Relaxed structures from a DFT study of the 180° domain wall on (10-10) in wurtzite Al0.796Sc0.204N

They can include metastable forms and reference structures, such as a clean host or a free molecule. Learned potentials proposed many of the starting structures, and made any amorphous part.

The alloy with the wall at one place (Al86N108Sc22), relaxed in r2SCAN+rVV10:
216
Lattice="9.9984 0 -0.0021 0 9.5949 -0.0101 -0.0059 1.5744 24.9684" pbc="T T T"
N 2.781 2.172 0.905
N 7.678 5.502 0.868
Sc 9.824 5.507 0.933
N 2.617 5.626 0.877
N 7.777 8.545 0.868
Al 4.679 2.243 0.982
Al 9.679 2.303 1.011
Al 4.606 5.575 0.96
N 2.727 8.695 1.014
Al 4.648 8.688 0.996
Al 9.684 8.696 0.972
N 7.755 2.428 1.076
Al 2.134 0.693 1.83
Al 7.118 3.999 1.838
Al 7.15 7.052 1.79
Sc 7.229 0.635 1.87
N 0.198 0.696 1.872
N 5.17 0.686 1.88
Sc 2.316 3.867 1.918
N 5.124 3.931 1.865
Al 2.161 7.14 1.879
N 5.243 7.093 1.85
N 0.269 3.783 1.955
N 0.289 7.236 1.962
N 2.711 0.839 3.643
N 7.761 4.081 3.614
N 2.804 6.945 3.644
N 7.719 7.096 3.624
Al 4.613 0.743 3.679
Al 9.691 0.687 3.738
Al 9.659 3.925 3.714
Al 4.685 7.048 3.662
Al 9.628 7.117 3.716
N 7.821 0.569 3.809
Al 4.656 3.926 3.78
N 2.784 3.906 3.929
N 5.201 8.691 4.463
N 0.208 2.314 4.645
N 5.138 2.309 4.639
Sc 7.229 2.34 4.608
N 0.254 5.51 4.594
Al 7.178 5.569 4.592
Al 7.151 8.621 4.58
N 0.169 8.692 4.64
Sc 2.233 8.679 4.631
Al 2.138 2.323 4.674
Al 2.158 5.492 4.663
N 5.265 5.514 4.657
Al 9.694 5.515 6.411
N 7.81 5.609 6.366
N 7.677 8.537 6.405
Al 9.623 8.651 6.429
N 2.634 2.273 6.524
Al 4.567 2.332 6.469
Al 9.749 2.337 6.499
N 7.899 2.386 6.498
N 2.718 5.525 6.485
Al 4.617 5.474 6.481
Sc 4.783 8.678 6.499
N 2.712 8.717 6.641
N 0.284 7.096 7.249
N 0.114 0.667 7.431
Sc 7.352 0.706 7.437
N 5.293 0.857 7.352
N 0.244 3.947 7.418
Al 2.168 3.931 7.411
N 5.08 3.895 7.402
Sc 7.178 3.983 7.442
Al 7.158 7.03 7.4
Al 2.169 7.087 7.41
Al 2.081 0.692 7.461
N 5.266 6.922 7.499
N 2.728 3.916 9.23
N 7.669 7.054 9.231
Sc 9.747 7.094 9.239
N 2.642 0.722 9.266
Sc 4.731 0.736 9.306
Al 9.668 0.718 9.331
Al 4.628 3.93 9.272
Al 9.692 3.9 9.279
Al 4.651 7.019 9.294
N 2.69 7.065 9.252
N 7.805 3.948 9.399
N 7.735 0.696 9.481
N 0.248 2.307 10.14
Al 2.139 2.343 10.123
Al 7.192 2.376 10.227
N 0.305 5.398 10.232
Al 2.183 5.466 10.197
N 5.216 5.471 10.22
Al 7.134 5.502 10.228
N 5.268 8.547 10.226
Al 7.159 8.613 10.193
Al 2.173 8.691 10.15
N 5.306 2.465 10.255
N 0.294 8.809 10.257
N 2.79 2.436 11.878
N 7.791 8.529 11.941
N 2.784 8.556 11.911
Al 9.668 2.324 11.953
Al 4.671 2.377 12.026
N 7.796 2.434 11.972
N 2.763 5.493 12.028
N 7.739 5.505 12.049
Al 9.647 5.488 11.998
Al 4.659 8.614 12.018
Al 9.669 8.669 12.03
Al 4.655 5.484 12.054
N 0.257 3.895 12.75
Al 2.156 3.9 12.827
Al 2.154 7.079 12.848
N 5.255 3.915 12.945
Al 7.177 3.908 12.88
N 0.232 7.072 12.883
N 5.227 7.066 12.919
Al 7.156 7.081 12.888
Sc 2.315 10.305 12.897
N 5.06 10.289 12.913
Sc 7.31 10.285 12.909
N 0.074 10.31 12.956
N 2.286 3.727 14.705
N 2.252 7.234 14.727
N 7.351 3.726 14.76
Sc 0.166 3.806 14.791
Al 5.375 3.829 14.826
Al 0.33 7.15 14.803
Al 5.339 7.153 14.808
N 7.24 7.27 14.756
Al 5.28 10.282 14.837
Al 0.311 10.26 14.872
N 2.222 10.303 14.94
N 7.174 10.303 14.943
Sc 2.819 5.468 15.63
N 4.742 2.273 15.723
N 4.971 5.494 15.688
Sc 7.723 5.514 15.707
N 9.834 5.599 15.745
Al 2.822 8.724 15.704
N 4.715 8.696 15.722
N 9.724 8.691 15.704
Al 7.832 8.755 15.712
Al 7.801 2.215 15.81
Al 2.829 2.265 15.75
N 9.676 2.113 15.859
Al 5.318 2.26 17.547
Al 0.327 8.713 17.524
Al 5.341 8.736 17.533
N 2.221 8.772 17.478
N 7.22 8.825 17.49
Al 0.331 2.229 17.615
N 2.234 2.264 17.587
N 7.222 2.28 17.626
N 2.216 5.379 17.584
Al 5.344 5.439 17.567
Al 0.337 5.464 17.568
N 7.21 5.31 17.678
N 4.677 3.851 18.322
N 9.852 7.095 18.392
Al 2.819 10.264 18.449
Al 2.794 3.847 18.456
Al 7.869 3.807 18.54
N 9.769 3.851 18.486
Sc 2.793 7.095 18.537
N 4.959 7.107 18.477
Sc 7.729 7.102 18.492
N 4.734 10.28 18.493
Al 7.821 10.296 18.487
N 9.728 10.256 18.514
N 2.207 10.083 20.232
Al 0.325 3.842 20.331
Sc 5.289 3.822 20.299
N 2.252 3.963 20.277
Al 0.315 10.234 20.323
Al 5.338 10.228 20.333
N 7.251 10.245 20.306
N 7.382 3.81 20.386
Sc 0.218 7.08 20.436
Al 5.381 7.11 20.364
N 2.266 7.083 20.529
N 7.318 7.069 20.507
N 4.684 5.572 21.147
N 4.757 2.116 21.336
Sc 2.692 2.199 21.277
Al 7.896 2.191 21.253
N 9.864 2.238 21.278
Al 7.863 5.419 21.302
Al 2.808 5.479 21.264
Al 2.867 8.662 21.294
N 4.785 8.669 21.28
Al 7.795 8.716 21.32
N 9.749 5.288 21.354
N 9.665 8.836 21.354
N 7.254 2.067 23.029
Al 5.351 2.129 23.13
Al 0.38 5.394 23.131
N 2.345 5.42 23.145
Sc 5.198 5.514 23.124
N 7.249 5.571 23.053
Al 0.349 8.718 23.095
N 2.242 8.716 23.098
Al 5.329 8.701 23.148
N 7.22 8.655 23.117
Al 0.333 2.249 23.19
N 2.209 2.223 23.277
N 9.789 7.062 23.821
Al 7.84 7.088 23.942
Al 2.854 3.784 24.034
Sc 7.697 3.844 24.01
Al 2.774 7.129 23.976
Al 7.868 10.172 23.977
N 9.79 10.248 24.04
N 4.854 3.7 24.068
N 9.829 3.849 24.08
N 4.674 7.224 24.076
Al 2.812 10.24 24.078
N 4.737 10.23 24.066

The alloy with the wall at one place (Al86N108Sc22), relaxed in r2SCAN+rVV10:
216
Lattice="9.9984 0 0.0073 0 9.5949 -0.0121 0.0177 1.5692 24.9607" pbc="T T T"
N 2.737 2.502 0.848
Al 4.642 2.381 0.925
Al 9.666 2.38 0.946
N 7.748 2.46 0.887
N 2.626 8.542 0.863
N 7.713 8.559 0.86
Sc 9.831 8.626 0.931
Al 4.607 8.654 0.945
Al 4.708 5.506 0.964
Al 9.679 5.49 1.012
N 2.814 5.531 1.059
N 7.769 5.53 1.083
N 5.021 0.726 1.807
Sc 7.182 0.692 1.792
Sc 2.253 0.751 1.801
N 0.263 3.922 1.836
Al 2.152 3.978 1.819
N 5.243 7.097 1.846
N 0.145 0.825 1.881
N 5.276 3.917 1.852
Al 7.172 3.956 1.854
Al 2.19 7.035 1.932
Al 7.159 7.091 1.885
N 0.318 6.934 1.994
N 2.762 4.038 3.587
N 7.777 4.012 3.639
Al 4.625 0.664 3.678
Al 9.669 0.696 3.721
Al 9.675 3.938 3.668
Al 4.637 3.967 3.657
Al 4.668 7.083 3.672
N 7.762 7.089 3.714
N 2.762 0.555 3.757
N 7.788 0.595 3.761
N 2.762 7.101 3.754
Al 9.664 7.052 3.752
N 5.318 8.682 4.427
N 0.183 2.327 4.521
Sc 2.304 2.329 4.646
N 4.986 2.327 4.622
Sc 7.156 2.325 4.644
Al 2.168 5.497 4.595
N 5.268 5.509 4.606
Al 7.173 5.517 4.595
Al 7.195 8.645 4.603
N 0.214 8.668 4.634
Al 2.131 8.656 4.646
N 0.252 5.484 4.658
N 2.82 5.329 6.364
N 7.712 5.453 6.427
Sc 4.803 8.68 6.426
N 2.731 8.763 6.43
Al 4.607 2.333 6.53
Al 4.701 5.421 6.45
Al 9.626 5.508 6.467
Al 9.599 8.632 6.476
N 7.634 8.655 6.495
N 7.725 2.331 6.593
Sc 9.78 2.318 6.553
N 2.674 2.276 6.702
N 0.244 0.501 7.426
Al 2.133 0.628 7.445
Al 7.177 0.734 7.392
N 5.305 0.823 7.355
N 5.239 3.882 7.415
Al 7.144 3.905 7.417
Sc 2.212 7.03 7.387
Al 7.154 6.993 7.4
N 0.125 7.074 7.385
Al 2.184 3.928 7.452
N 0.308 4.096 7.469
N 5.226 6.931 7.483
Al 9.655 0.668 9.195
N 7.751 0.806 9.176
N 7.766 3.911 9.209
Al 9.659 3.97 9.23
N 7.778 6.883 9.172
Al 9.654 6.991 9.244
N 2.618 0.636 9.286
Sc 4.717 0.695 9.325
N 2.77 3.91 9.256
Al 4.662 3.904 9.262
Al 4.66 7.029 9.319
N 2.756 7.06 9.382
N 0.208 2.305 9.899
Al 2.108 2.314 10.043
Al 7.242 2.354 10.105
Al 7.108 5.408 10.097
N 5.187 5.455 10.149
Al 2.086 8.636 10.141
N 5.339 2.434 10.223
N 0.281 5.476 10.205
Al 2.212 5.458 10.205
N 5.281 8.543 10.227
N 0.067 8.648 10.17
Sc 7.396 8.646 10.174
N 2.213 2.403 11.902
Sc 0.102 2.315 11.982
N 7.469 2.283 12.029
N 7.186 5.317 11.958
Al 5.287 5.427 12.043
N 2.216 8.566 11.983
Al 5.446 2.306 12.079
Al 0.403 5.501 12.116
N 2.333 5.463 12.111
Al 0.314 8.616 12.1
Al 5.371 8.678 12.101
N 7.264 8.775 12.214
Al 2.86 3.836 12.903
Al 2.876 7.085 12.916
N 4.804 7.07 12.94
Sc 2.751 10.308 12.926
N 4.847 10.312 12.926
N 4.777 3.832 12.954
Al 7.837 3.903 12.958
N 9.705 4.038 13.046
Sc 7.788 6.976 12.975
N 9.852 7.056 13.004
Al 7.875 10.308 13.019
N 9.8 10.149 13.078
N 2.215 3.688 14.685
N 2.289 7.234 14.721
Al 0.339 3.837 14.793
Al 5.361 3.857 14.764
N 7.284 3.89 14.769
Al 5.31 7.045 14.788
Al 0.399 7.126 14.807
Al 5.34 10.335 14.78
N 7.218 10.457 14.754
N 7.193 6.908 14.909
Al 0.374 10.249 14.884
N 2.259 10.275 14.957
N 4.736 5.434 15.546
Al 2.853 2.261 15.741
N 4.754 2.299 15.723
Al 7.838 2.344 15.697
N 9.751 2.262 15.721
Sc 2.694 5.444 15.665
Al 7.912 5.405 15.732
N 9.908 5.486 15.734
Al 2.883 8.704 15.741
N 4.82 8.705 15.679
Sc 7.76 8.695 15.707
N 9.853 8.657 15.796
Al 0.393 2.264 17.519
N 7.206 2.39 17.469
Sc 5.268 5.425 17.526
N 7.348 5.367 17.515
N 2.297 2.288 17.566
Al 5.323 2.269 17.559
Al 0.403 5.457 17.588
Al 0.453 8.675 17.589
N 2.351 8.679 17.584
Al 5.273 8.72 17.56
N 7.141 8.685 17.617
N 2.324 5.433 17.726
N 9.754 3.845 18.337
Al 7.858 3.846 18.439
N 4.713 7.173 18.431
Sc 7.87 7.05 18.546
Al 2.82 7.087 18.524
N 9.97 7.069 18.526
Al 2.861 10.296 18.492
N 4.79 10.296 18.515
Sc 7.811 10.339 18.53
N 9.908 10.272 18.492
N 4.754 3.729 18.6
Al 2.869 3.811 18.554
N 7.356 3.836 20.32
Sc 0.261 3.857 20.333
Al 0.388 10.252 20.34
N 2.293 10.301 20.313
N 2.33 3.811 20.351
Al 5.38 3.794 20.383
Al 0.418 7.088 20.378
N 2.369 7.07 20.395
Sc 5.22 7.089 20.418
Al 5.329 10.302 20.392
N 7.289 7.07 20.521
N 7.216 10.282 20.49
Al 2.862 5.384 21.244
Al 2.841 8.744 21.242
N 9.787 8.666 21.217
N 9.729 2.139 21.318
Al 7.838 2.239 21.334
Al 2.891 2.258 21.273
N 4.797 2.26 21.319
N 4.746 5.298 21.331
Al 7.853 5.451 21.283
N 9.746 5.599 21.339
Al 7.866 8.7 21.288
N 4.704 8.828 21.365
N 2.235 5.329 23.002
N 7.243 5.294 23.032
Al 0.347 8.686 23.034
N 2.22 8.796 22.989
N 7.24 8.794 23.042
Al 0.378 2.25 23.085
N 2.283 2.26 23.101
Al 5.366 2.254 23.146
Al 0.356 5.447 23.117
Al 5.365 5.373 23.11
Al 5.36 8.736 23.126
N 7.263 2.268 23.156
Al 2.865 3.854 23.939
Al 2.844 10.26 23.939
N 9.769 10.256 23.852
N 4.79 3.831 24.005
Al 7.875 3.839 23.975
N 9.801 3.841 23.982
N 4.965 7.05 24.005
Sc 2.721 7.071 23.986
Sc 7.703 7.054 24.006
N 4.763 10.275 24.031
Al 7.869 10.268 23.95
N 9.949 7.082 24.056

The alloy with the wall at one place (Al86N108Sc22), relaxed in r2SCAN+rVV10:
216
Lattice="9.9984 0 0 0 9.5949 0 0.0359 1.5377 24.9626" pbc="T T T"
N 2.739 2.507 0.844
Al 4.644 2.385 0.918
Al 9.67 2.381 0.945
N 7.752 2.461 0.89
N 2.629 8.545 0.862
N 7.717 8.564 0.863
Sc 9.835 8.632 0.929
Al 4.611 8.657 0.94
Al 4.711 5.508 0.954
Al 9.682 5.494 1.011
N 2.816 5.534 1.056
N 7.774 5.533 1.084
N 5.021 0.731 1.796
Sc 7.182 0.695 1.795
Sc 2.261 0.755 1.8
N 0.264 3.925 1.845
N 5.281 3.923 1.839
Al 2.154 3.982 1.816
N 5.248 7.097 1.833
N 0.154 0.828 1.892
Al 7.177 3.959 1.855
Al 2.193 7.038 1.928
Al 7.164 7.094 1.883
N 0.321 6.939 2
N 2.765 4.041 3.581
Al 4.644 3.971 3.641
N 7.781 4.016 3.642
Al 4.634 0.676 3.668
Al 9.676 0.7 3.726
Al 9.678 3.942 3.677
Al 4.675 7.085 3.655
N 7.772 7.091 3.713
N 2.768 0.565 3.758
N 7.796 0.602 3.762
N 2.768 7.105 3.75
Al 9.671 7.057 3.757
N 5.338 8.685 4.389
N 0.172 2.33 4.547
Sc 2.287 2.338 4.641
N 5.008 2.342 4.592
Al 2.165 5.499 4.587
N 5.275 5.513 4.591
Al 7.182 5.522 4.593
Al 7.213 8.649 4.596
Al 2.13 8.661 4.637
Sc 7.175 2.327 4.652
N 0.254 5.492 4.671
N 0.217 8.674 4.656
N 2.82 5.314 6.349
Al 4.693 5.408 6.426
N 7.729 5.461 6.435
Sc 4.796 8.664 6.371
N 2.745 8.761 6.41
Al 4.606 2.353 6.489
Al 9.642 5.513 6.492
Al 9.634 8.631 6.52
N 7.658 8.654 6.498
N 7.734 2.315 6.617
Sc 9.778 2.288 6.596
N 2.702 2.288 6.689
N 5.26 0.813 7.239
Al 2.224 0.636 7.416
Al 7.145 0.721 7.364
Al 2.201 3.922 7.429
N 5.235 3.885 7.375
Al 7.156 3.906 7.39
N 5.178 6.925 7.436
Sc 2.289 7.025 7.381
Al 7.152 7 7.37
N 0.145 7.069 7.426
N 0.32 0.493 7.469
N 0.299 4.073 7.45
N 7.215 0.784 9.218
N 7.246 6.917 9.241
Al 0.425 0.628 9.32
N 2.44 0.658 9.341
Sc 5.1 0.71 9.276
Al 0.361 3.943 9.306
N 2.28 3.926 9.322
Al 5.335 3.921 9.306
N 7.259 3.891 9.266
Al 5.329 6.963 9.331
Al 0.33 7.055 9.342
N 2.241 7.025 9.432
N 9.745 2.276 9.957
Al 7.842 2.306 10.069
Al 2.854 2.364 10.189
N 4.726 5.445 10.221
Al 7.851 5.406 10.165
Al 2.86 8.586 10.241
Sc 7.778 8.686 10.157
N 9.87 8.675 10.238
N 4.74 2.448 10.281
Al 2.846 5.458 10.26
N 9.76 5.473 10.26
N 4.774 8.499 10.268
N 2.237 2.399 11.94
N 7.184 5.327 11.922
Sc 0.182 2.309 12
Al 5.418 2.307 12.034
N 7.398 2.286 11.974
Al 5.31 5.424 12.026
N 2.278 8.568 12.008
Al 0.394 5.497 12.085
N 2.307 5.458 12.099
Al 0.388 8.618 12.071
Al 5.329 8.669 12.078
N 7.203 8.781 12.124
Al 2.868 3.85 12.937
Al 7.819 3.89 12.936
Sc 7.781 7.004 12.948
N 4.847 10.311 12.931
N 4.788 3.841 12.962
N 9.697 4.027 13.03
Al 2.879 7.066 12.952
N 4.813 7.053 12.955
N 9.862 7.066 12.981
Sc 2.769 10.303 12.983
Al 7.847 10.306 12.971
N 9.797 10.141 13.058
N 2.21 3.688 14.701
N 2.284 7.226 14.741
N 7.226 10.447 14.729
Al 0.329 3.837 14.791
Al 5.366 3.854 14.764
N 7.286 3.885 14.758
Al 5.317 7.039 14.791
Al 0.392 7.122 14.799
Al 5.347 10.332 14.774
N 7.203 6.912 14.889
Al 0.358 10.244 14.882
N 2.245 10.27 14.987
N 4.739 5.431 15.557
N 4.755 2.293 15.722
Al 7.838 2.337 15.684
N 9.748 2.259 15.712
Sc 2.695 5.44 15.684
Al 7.913 5.404 15.719
N 9.904 5.484 15.724
N 4.822 8.702 15.682
Sc 7.76 8.694 15.706
Al 2.852 2.259 15.754
Al 2.884 8.698 15.756
N 9.848 8.651 15.79
Al 0.391 2.261 17.518
N 7.206 2.385 17.459
Sc 5.272 5.423 17.532
N 7.351 5.366 17.506
N 2.295 2.287 17.574
Al 5.324 2.266 17.558
Al 0.398 5.455 17.587
Al 0.452 8.672 17.59
N 2.35 8.675 17.594
Al 5.273 8.718 17.561
N 7.141 8.684 17.616
N 2.319 5.432 17.735
N 9.753 3.842 18.328
Al 7.859 3.844 18.432
N 4.713 7.172 18.434
Sc 7.87 7.048 18.544
Al 2.82 7.085 18.531
N 9.968 7.067 18.521
Al 2.86 10.294 18.497
N 4.791 10.295 18.516
Sc 7.81 10.338 18.529
N 9.907 10.27 18.485
N 4.755 3.726 18.6
Al 2.87 3.809 18.56
N 7.357 3.836 20.315
Sc 0.26 3.857 20.332
Al 0.389 10.251 20.341
N 2.293 10.3 20.316
N 2.33 3.811 20.355
Al 5.381 3.793 20.382
Al 0.418 7.088 20.38
N 2.369 7.07 20.4
Sc 5.222 7.089 20.42
Al 5.33 10.302 20.392
N 7.291 7.07 20.521
N 7.217 10.281 20.49
Al 2.863 5.383 21.245
Al 2.842 8.744 21.243
N 9.788 8.665 21.211
N 9.73 2.139 21.311
Al 7.839 2.239 21.334
Al 2.892 2.257 21.275
N 4.798 2.259 21.318
N 4.747 5.297 21.328
Al 7.854 5.45 21.282
N 9.747 5.597 21.333
Al 7.867 8.7 21.289
N 4.705 8.828 21.364
N 2.235 5.329 23.001
N 7.245 5.293 23.032
Al 0.349 8.687 23.036
N 2.221 8.798 22.99
N 7.243 8.794 23.043
Al 0.379 2.251 23.087
N 2.284 2.26 23.102
Al 5.368 2.254 23.145
Al 0.358 5.446 23.118
Al 5.367 5.374 23.107
Al 5.362 8.736 23.124
N 7.265 2.269 23.156
N 9.772 10.257 23.848
Al 2.866 3.855 23.937
Al 2.845 10.261 23.938
N 4.79 3.833 24
Al 7.878 3.84 23.977
N 9.804 3.841 23.979
Sc 2.72 7.071 23.983
N 4.965 7.05 23.997
Sc 7.708 7.054 24.006
N 4.764 10.276 24.026
Al 7.872 10.27 23.952
N 9.953 7.082 24.052

The alloy with the wall at one place (Al86N108Sc22), relaxed in r2SCAN+rVV10:
216
Lattice="9.9984 0 0 0 9.5949 0 0.0359 1.5377 24.9626" pbc="T T T"
Al 4.654 2.38 0.93
Al 9.677 2.379 0.94
N 2.749 2.502 0.853
N 7.758 2.461 0.889
N 2.637 8.541 0.868
N 7.724 8.557 0.862
Sc 9.842 8.624 0.926
Al 4.618 8.654 0.949
Al 4.72 5.506 0.967
Al 9.689 5.49 1.008
N 2.826 5.532 1.064
N 7.78 5.53 1.086
N 5.035 0.725 1.81
Sc 7.195 0.691 1.793
Sc 2.263 0.751 1.805
N 0.274 3.922 1.838
Al 2.163 3.978 1.823
N 5.254 7.097 1.849
N 0.155 0.823 1.881
N 5.288 3.918 1.855
Al 7.184 3.956 1.857
Al 2.201 7.035 1.937
Al 7.171 7.09 1.889
N 0.329 6.933 2
N 2.774 4.04 3.59
N 7.79 4.012 3.642
Al 4.637 0.663 3.68
Al 9.681 0.695 3.714
Al 9.687 3.938 3.663
Al 4.648 3.969 3.658
Al 4.679 7.083 3.674
N 7.775 7.089 3.718
N 2.774 0.555 3.759
N 7.8 0.595 3.763
N 2.774 7.102 3.76
Al 9.676 7.052 3.753
N 5.331 8.681 4.429
N 0.2 2.326 4.516
N 4.994 2.33 4.622
Sc 7.163 2.324 4.644
Al 2.179 5.497 4.6
N 5.281 5.51 4.607
Al 7.188 5.517 4.601
Al 7.209 8.645 4.606
N 0.227 8.671 4.642
Sc 2.321 2.329 4.651
N 0.263 5.482 4.665
Al 2.143 8.658 4.653
N 2.829 5.327 6.367
Al 4.711 5.42 6.448
N 7.728 5.451 6.433
Sc 4.816 8.674 6.424
N 2.743 8.769 6.437
Al 4.619 2.337 6.529
Sc 9.79 2.314 6.537
Al 9.64 5.501 6.471
Al 9.612 8.636 6.477
N 7.649 8.653 6.496
N 7.738 2.331 6.588
N 2.688 2.275 6.708
N 5.328 0.822 7.336
N 0.248 0.509 7.447
Al 7.202 0.734 7.393
N 5.252 3.888 7.415
Al 7.159 3.902 7.422
Sc 2.224 7.03 7.392
Al 7.175 6.992 7.406
N 0.137 7.075 7.387
Al 2.139 0.63 7.458
Al 2.194 3.927 7.461
N 0.313 4.079 7.48
N 5.243 6.923 7.49
Al 9.685 0.675 9.223
N 7.759 0.809 9.186
N 7.764 3.891 9.212
Al 9.672 3.941 9.237
N 7.794 6.901 9.181
Al 9.675 7.014 9.237
N 2.628 0.636 9.294
Sc 4.714 0.687 9.284
N 2.777 3.931 9.258
Al 4.675 3.929 9.255
Al 4.677 7.002 9.317
N 2.765 7.046 9.377
N 0.271 2.305 9.99
Al 2.159 2.321 10.086
Al 7.179 2.35 10.13
Al 7.155 5.407 10.132
N 5.286 2.428 10.208
N 0.29 5.478 10.192
Al 2.189 5.464 10.226
N 5.249 5.452 10.221
N 5.268 8.536 10.233
Al 2.11 8.631 10.185
N 0.145 8.65 10.199
Sc 7.331 8.654 10.173
N 2.74 2.425 11.88
N 7.807 5.31 11.885
N 2.759 8.525 11.93
Sc 9.734 2.235 12.017
N 7.644 2.276 11.97
Al 4.653 2.38 11.972
Al 9.679 5.45 11.988
Al 4.649 8.574 12.004
N 2.748 5.474 12.062
Al 4.659 5.473 12.055
Al 9.708 8.699 12.095
N 7.83 8.849 12.156
Al 2.168 3.89 12.886
N 5.243 3.883 12.915
Al 7.17 3.853 12.857
N 0.14 7.049 12.915
Sc 7.339 7.018 12.92
Al 2.134 7.063 12.873
N 5.217 7.058 12.933
N 5.034 10.284 12.877
Al 7.052 10.361 12.88
N 0.26 3.975 12.952
N 0.359 10.16 13.036
Sc 2.468 10.267 12.979
N 2.24 7.242 14.741
N 7.138 10.474 14.727
N 2.24 3.693 14.758
Al 0.339 3.829 14.823
Al 5.378 3.867 14.795
N 7.333 3.899 14.758
Al 0.339 7.121 14.829
Al 5.332 7.057 14.815
Al 5.256 10.335 14.827
N 7.252 6.939 14.935
Al 0.443 10.251 14.906
N 2.34 10.281 15.053
N 4.759 5.448 15.553
N 9.755 2.242 15.708
N 4.761 2.325 15.747
Al 7.841 2.335 15.658
Al 7.925 5.406 15.722
Sc 2.72 5.462 15.66
N 9.891 5.478 15.723
N 4.809 8.687 15.701
Sc 7.773 8.748 15.676
Al 2.879 2.283 15.793
Al 2.887 8.678 15.773
N 9.855 8.677 15.786
Al 0.398 2.259 17.526
N 7.224 2.384 17.452
Sc 5.277 5.423 17.539
N 7.35 5.362 17.51
N 2.298 2.29 17.599
Al 5.344 2.272 17.575
Al 0.412 5.453 17.585
Al 0.456 8.673 17.596
N 2.351 8.666 17.609
Al 5.289 8.718 17.572
N 7.155 8.696 17.6
N 2.334 5.433 17.724
N 9.762 3.844 18.326
Al 7.867 3.843 18.43
N 4.725 7.172 18.442
Al 2.829 7.08 18.537
Sc 7.872 7.053 18.528
N 9.972 7.063 18.515
Al 2.867 10.291 18.503
N 4.8 10.296 18.52
Sc 7.819 10.34 18.53
N 9.914 10.269 18.49
N 4.764 3.728 18.611
Al 2.877 3.813 18.567
N 7.367 3.832 20.317
Sc 0.267 3.855 20.333
Al 0.398 10.25 20.345
N 2.302 10.298 20.323
N 2.337 3.813 20.362
Al 5.392 3.793 20.391
Al 0.422 7.085 20.378
N 2.374 7.066 20.404
Sc 5.235 7.087 20.427
Al 5.337 10.3 20.398
N 7.303 7.069 20.512
N 7.224 10.28 20.492
Al 2.849 8.74 21.248
N 9.797 8.663 21.212
N 9.739 2.138 21.313
Al 7.848 2.237 21.335
Al 2.9 2.257 21.28
N 4.806 2.258 21.325
N 4.755 5.297 21.337
Al 2.871 5.383 21.254
Al 7.863 5.45 21.28
N 9.756 5.596 21.334
Al 7.876 8.697 21.287
N 4.713 8.826 21.37
N 2.244 5.328 23.01
N 7.254 5.293 23.03
Al 0.357 8.683 23.036
N 2.23 8.794 22.995
N 7.251 8.791 23.042
Al 0.388 2.249 23.088
N 2.292 2.259 23.108
Al 0.366 5.445 23.119
Al 5.376 5.372 23.115
Al 5.371 8.734 23.13
Al 5.376 2.252 23.151
N 7.273 2.266 23.158
N 9.779 10.254 23.846
Al 2.876 3.853 23.945
Al 2.854 10.258 23.944
N 4.801 3.83 24.01
Al 7.885 3.839 23.976
N 9.811 3.84 23.976
N 4.977 7.049 24.009
Sc 2.731 7.07 23.992
Sc 7.713 7.052 24.008
N 4.774 10.274 24.035
Al 7.879 10.266 23.951
N 9.959 7.08 24.052
